Relaxed structures: SrPtPoO6

One point defect at a time was put into SrPtPoO6: O vacancy; Po interstitial; Ar interstitial. The perfect cell has 27 atoms. In each cell the atoms and the lattice relaxed.

SrPtPoO6 (P312), relaxed in r2SCAN (our DFT code):
{"group": "P312", "cell": {"a": 5.384, "c": 5.378}, "sites": [["O", "6l", 0.0128, 0.372, 0.7061], ["Po", "1f", "2/3", "1/3", 0.5], ["Pt", "1d", "1/3", "2/3", 0.5], ["Sr", "1a", 0, 0, 0]]}

SrPtPoO6 (P312), relaxed in BEEF-vdW (VASP):
{"group": "P312", "cell": {"a": 5.474, "c": 5.438}, "sites": [["O", "6l", 0.0134, 0.3731, 0.7073], ["Po", "1f", "2/3", "1/3", 0.5], ["Pt", "1d", "1/3", "2/3", 0.5], ["Sr", "1a", 0, 0, 0]]}

A neutral O vacancy in SrPtPoO6 (P312), 27-atom cell, relaxed in r2SCAN (our DFT code):
26
Lattice="2.701 -4.677 -5.3656 -5.3257 0.0792 -5.397 2.6248 4.7034 -5.4284" pbc="T T T"
O -0.978 -1.505 -12.392
O 1.867 -0.051 -12.424
Sr 5.285 0.048 -10.774
Sr 0.132 0.013 -10.644
O -2.028 0.046 -9.303
O -1.626 2.976 -9.324
O -1.707 -2.88 -9.201
O 3.367 -0.009 -9.194
O 1.037 1.788 -9.153
O 0.989 -1.635 -9.123
Pt -2.634 -1.482 -8.155
Pt 2.661 -1.487 -8.059
Po -2.717 1.657 -8.128
Pt -0.008 3.153 -8.138
Po 0.022 -3.126 -8.028
Po 2.795 1.682 -8.013
O -3.401 0.001 -7.04
O 1.909 -0.011 -6.986
O -0.934 1.764 -7.046
O 1.601 3.127 -6.99
O 1.765 -2.883 -6.928
O -1.13 -1.768 -6.889
Sr 0.004 0.016 -5.417
O 1.052 -1.64 -3.933
O -1.937 -0.027 -3.796
O 0.86 1.792 -3.814

A neutral O vacancy in SrPtPoO6 (P312), 27-atom cell, relaxed in BEEF-vdW (VASP):
26
Lattice="2.7523 -4.7637 -5.4182 -5.4235 0.0873 -5.454 2.6679 4.7921 -5.4864" pbc="T T T"
O -1.008 -1.526 -12.509
O 1.906 -0.047 -12.536
Sr 5.381 0.049 -10.885
Sr 0.132 0 -10.743
O -2.101 0.079 -9.446
O -1.656 3.04 -9.429
O -1.733 -2.919 -9.297
O 3.425 -0.008 -9.291
O 1.045 1.83 -9.258
O 1.017 -1.674 -9.226
Pt -2.655 -1.495 -8.248
Po -2.771 1.697 -8.215
Pt -0.016 3.219 -8.218
Po 0.03 -3.186 -8.108
Pt 2.71 -1.513 -8.14
Po 2.82 1.712 -8.104
O -3.44 -0.001 -7.105
O 1.927 -0.018 -7.063
O -0.954 1.808 -7.114
O 1.621 3.184 -7.056
O 1.801 -2.928 -6.987
O -1.16 -1.791 -6.955
Sr 0.012 0.017 -5.46
O 1.086 -1.684 -3.963
O 0.875 1.838 -3.86
O -1.98 -0.03 -3.839

A neutral Po interstitial in SrPtPoO6 (P312), 27-atom cell, relaxed in r2SCAN (our DFT code):
{"group": "R32", "cell": {"a": 9.596, "c": 15.527}, "sites": [["O", "18f", 0.0733, 0.8643, 0.4259], ["O", "18f", 0.0823, 0.5605, 0.4228], ["O", "18f", 0.0875, 0.8854, 0.102], ["Po", "3a", 0, 0, 0], ["Po", "3b", 0, 0, 0.5], ["Po", "6c", 0, 0, 0.2071], ["Pt", "9e", 0, 0.6662, 0.5], ["Sr", "9d", 0, 0.3557, 0]]}

A neutral Po interstitial in SrPtPoO6 (P312), 27-atom cell, relaxed in PBEsol (our DFT code):
{"group": "R32", "cell": {"a": 9.586, "c": 15.43}, "sites": [["O", "18f", 0.0723, 0.8599, 0.4251], ["O", "18f", 0.0802, 0.5576, 0.4226], ["O", "18f", 0.0879, 0.8854, 0.1035], ["Po", "3a", 0, 0, 0], ["Po", "3b", 0, 0, 0.5], ["Po", "6c", 0, 0, 0.2082], ["Pt", "9e", 0, 0.6646, 0.5], ["Sr", "9d", 0, 0.3563, 0]]}

A neutral Po interstitial in SrPtPoO6 (P312), 27-atom cell, relaxed in BEEF-vdW (VASP):
{"group": "R32", "cell": {"a": 9.682, "c": 16.173}, "sites": [["O", "18f", 0.0759, 0.864, 0.9282], ["O", "18f", 0.0898, 0.8824, 0.5963], ["O", "18f", 0.0905, 0.5649, 0.923], ["Po", "3a", 0, 0, 0], ["Po", "3b", 0, 0, 0.5], ["Po", "6c", 0, 0, 0.3015], ["Pt", "9d", 0, 0.6661, 0], ["Sr", "9e", 0, 0.359, 0.5]]}

A neutral Po interstitial in SrPtPoO6 (P312), 27-atom cell, relaxed in HSE06 (our DFT code):
{"group": "R32", "cell": {"a": 9.486, "c": 15.887}, "sites": [["O", "18f", 0.0763, 0.8681, 0.4293], ["O", "18f", 0.086, 0.8794, 0.0959], ["O", "18f", 0.0889, 0.5645, 0.4236], ["Po", "3a", 0, 0, 0], ["Po", "3b", 0, 0, 0.5], ["Po", "6c", 0, 0, 0.1983], ["Pt", "9e", 0, 0.6663, 0.5], ["Sr", "9d", 0, 0.3585, 0]]}

A neutral Ar interstitial in SrPtPoO6 (P312), 27-atom cell, relaxed in r2SCAN (our DFT code):
{"group": "R32", "cell": {"a": 9.29, "c": 17.039}, "sites": [["Ar", "3b", 0, 0, 0.5], ["O", "18f", 0.0813, 0.8694, 0.931], ["O", "18f", 0.0847, 0.8598, 0.26], ["O", "18f", 0.1081, 0.5555, 0.2817], ["Po", "3a", 0, 0, 0], ["Po", "6c", 0, 0, 0.3215], ["Pt", "9d", 0, 0.6705, 0], ["Sr", "9e", 0, 0.3413, 0.5]]}

A neutral Ar interstitial in SrPtPoO6 (P312), 27-atom cell, relaxed in PBEsol (our DFT code):
{"group": "R32", "cell": {"a": 9.322, "c": 16.779}, "sites": [["Ar", "3b", 0, 0, 0.5], ["O", "18f", 0.0812, 0.8676, 0.9301], ["O", "18f", 0.0865, 0.8582, 0.2599], ["O", "18f", 0.1053, 0.5559, 0.2805], ["Po", "3a", 0, 0, 0], ["Po", "6c", 0, 0, 0.3216], ["Pt", "9d", 0, 0.6707, 0], ["Sr", "9e", 0, 0.3405, 0.5]]}

A neutral Ar interstitial in SrPtPoO6 (P312), 27-atom cell, relaxed in BEEF-vdW (VASP):
{"group": "R32", "cell": {"a": 9.456, "c": 17.219}, "sites": [["Ar", "3a", 0, 0, 0], ["O", "18f", 0.0796, 0.8685, 0.4305], ["O", "18f", 0.0847, 0.8593, 0.7595], ["O", "18f", 0.1075, 0.5561, 0.7815], ["Po", "3b", 0, 0, 0.5], ["Po", "6c", 0, 0, 0.1786], ["Pt", "9e", 0, 0.6705, 0.5], ["Sr", "9d", 0, 0.342, 0]]}

A neutral Ar interstitial in SrPtPoO6 (P312), 27-atom cell, relaxed in HSE06 (our DFT code):
{"group": "R32", "cell": {"a": 9.229, "c": 17.155}, "sites": [["Ar", "3a", 0, 0, 0], ["O", "18f", 0.0813, 0.8704, 0.4325], ["O", "18f", 0.0838, 0.8625, 0.7613], ["O", "18f", 0.1089, 0.8867, 0.1151], ["Po", "3b", 0, 0, 0.5], ["Po", "6c", 0, 0, 0.1774], ["Pt", "9e", 0, 0.6699, 0.5], ["Sr", "9d", 0, 0.343, 0]]}
